Relaxed structures from a DFT study of anatase TiO2 with 2 In for Ti and 2 F for O in 8 formula units; lowest arrangement found, stress-free

They can include metastable forms, forms that only their symmetry keeps from distorting, and reference structures, such as a clean host or a free molecule. Many lattices were held, and may come from another functional. Learned potentials proposed many of the starting structures, and made any amorphous part.

A crystal, started in the anatase structure (InTi3O7F), loosely relaxed in PBEsol with the lattice free:
{"group": "P-42m", "cell": {"a": 5.394, "c": 10.194}, "sites": [["F", "2h", 0.5, 0.5, 0.2446], ["In", "1a", 0, 0, 0], ["In", "1d", 0.5, 0.5, 0], ["O", "2g", 0, 0, 0.2427], ["O", "4m", 0, 0.5, 0.3062], ["O", "4n", 0.25, 0.25, 0.4635], ["O", "4n", 0.2519, 0.2519, 0.0808], ["Ti", "2f", 0, 0.5, 0.5], ["Ti", "4n", 0.2355, 0.2355, 0.2697]]}

A crystal, started in the anatase structure (InTi3O7F), relaxed in PBEsol with the lattice free:
{"group": "P-42_1m", "cell": {"a": 5.381, "c": 10.241}, "sites": [["F", "2c", 0, 0.5, 0.2582], ["In", "2c", 0, 0.5, 0.9887], ["O", "2c", 0, 0.5, 0.7649], ["O", "4d", 0, 0, 0.3069], ["O", "4e", 0.2384, 0.2616, 0.0826], ["O", "4e", 0.2416, 0.7416, 0.5368], ["Ti", "2b", 0, 0, 0.5], ["Ti", "4e", 0.2382, 0.7382, 0.7302]]}

A crystal, started in the anatase structure (InTi3O7F), relaxed in r2SCAN+rVV10 with the lattice free:
{"group": "P-42_1m", "cell": {"a": 5.386, "c": 10.199}, "sites": [["F", "2c", 0, 0.5, 0.2589], ["In", "2c", 0, 0.5, 0.9888], ["O", "2c", 0, 0.5, 0.7653], ["O", "4d", 0, 0, 0.3059], ["O", "4e", 0.2383, 0.2617, 0.0815], ["O", "4e", 0.2406, 0.7406, 0.5366], ["Ti", "2b", 0, 0, 0.5], ["Ti", "4e", 0.2381, 0.7381, 0.731]]}

A crystal, started in the anatase structure (InTi3O7F), relaxed in LDA with the lattice free:
{"group": "P-42_1m", "cell": {"a": 5.336, "c": 10.148}, "sites": [["F", "2c", 0, 0.5, 0.2577], ["In", "2c", 0, 0.5, 0.9885], ["O", "2c", 0, 0.5, 0.765], ["O", "4d", 0, 0, 0.3065], ["O", "4e", 0.2383, 0.2617, 0.0821], ["O", "4e", 0.2424, 0.7424, 0.5365], ["Ti", "2b", 0, 0, 0.5], ["Ti", "4e", 0.2388, 0.7388, 0.7304]]}
